Relaxed surfaces of Cs2NaAlP2 (Ibam)

Miller indices refer to the conventional cell with roughly a = 6.8 Å, b = 16.6 Å, c = 6.4 Å. A slab's termination, or an adsorbate's site, needn't be the most stable one. Unless it was free, the lattice is the bulk crystal's, which may come from another functional.

A (101) slab (6 Al, 12 Cs, 6 Na and 12 P atoms), relaxed in r2SCAN+rVV10:
36
Lattice="9.2335 0 0 -4.6168 7.9966 0 0 0 28.3948" pbc="T T F"
Cs -1.561 2.755 8.087
Cs 3.202 2.65 8.213
Na 0.908 7.453 8.326
P -1.697 6.442 8.356
P 3.456 6.441 8.803
Al -3.686 7.42 8.833
P 0.714 1.239 10.38
Cs 0.843 5.05 10.701
Na -1.275 7.906 10.732
Al 3.263 7.9 10.713
P 5.848 1.209 10.876
Cs 5.73 4.886 11.117
P 3.153 6.715 12.844
Cs 3.233 2.759 12.915
Na -3.507 7.956 12.991
Al 1.087 7.982 13.017
Cs -1.078 2.717 13.13
P -0.945 6.668 13.342
P 5.562 1.329 15.053
Cs 5.695 5.279 15.264
Al 3.53 0.015 15.377
Na 8.124 0.041 15.404
Cs 1.384 5.238 15.48
P 1.464 1.282 15.55
Cs -1.113 3.111 17.278
P -1.231 6.788 17.518
Al 1.354 0.096 17.682
Na 5.892 0.09 17.663
Cs 3.774 2.946 17.694
P 3.902 6.757 18.014
Al 8.303 0.576 19.562
P 1.161 1.556 19.592
P 6.314 1.554 20.039
Na 3.709 0.544 20.069
Cs 1.415 5.347 20.182
Cs 6.178 5.241 20.307

A (101) slab (10 Al, 20 Cs, 10 Na and 20 P atoms), relaxed in r2SCAN+rVV10 with the first 24 atoms held:
60
Lattice="9.2335 0 0 -4.6168 7.9966 0 0 0 37.6161" pbc="T T F"
P 5.573 1.296 15.106
Cs 5.713 5.178 15.238
Al 3.522 0 15.35
Na 8.138 0 15.35
Cs 1.331 5.178 15.462
P 1.47 1.296 15.594
P -1.234 6.701 17.411
Cs -1.094 2.819 17.544
Al 1.332 0 17.655
Na 5.948 0 17.655
Cs 3.758 2.819 17.767
P 3.897 6.701 17.899
P 1.193 1.296 19.717
Cs 1.333 5.178 19.849
Na 3.758 0 19.961
Al 8.375 0 19.961
Cs 6.184 5.178 20.072
P 6.324 1.296 20.205
P 3.62 6.701 22.022
Cs 3.759 2.819 22.154
Na 1.568 0 22.266
Al 6.185 0 22.266
Cs -0.622 2.819 22.378
P -0.483 6.701 22.51
Cs -1.558 2.793 8.089
Cs 3.193 2.694 8.196
P -1.7 6.496 8.334
Na 0.905 7.502 8.324
P 3.452 6.497 8.784
Al -3.688 7.47 8.825
P 0.714 1.275 10.389
Cs 0.839 5.077 10.683
Na -1.276 7.95 10.719
Al 3.262 7.932 10.712
P 5.854 1.246 10.896
Cs 5.729 4.919 11.087
P 3.149 6.713 12.823
Cs 3.252 2.769 12.936
Na -3.512 7.968 12.999
Al 1.093 7.99 13.024
Cs -1.083 2.744 13.154
P -0.955 6.698 13.302
P 6.045 1.299 24.314
Cs 6.173 5.253 24.462
Al 3.998 0.007 24.592
Na 8.602 0.029 24.617
Cs 1.838 5.228 24.68
P 1.942 1.283 24.793
Cs -0.639 3.078 26.529
P -0.764 6.751 26.72
Na 6.366 0.047 26.897
Al 1.828 0.064 26.904
Cs 4.252 2.92 26.933
P 4.376 6.721 27.227
Al 8.778 0.527 28.792
P 1.638 1.5 28.832
Na 4.185 0.494 29.292
P 6.79 1.501 29.282
Cs 1.897 5.302 29.42
Cs -2.586 5.203 29.527
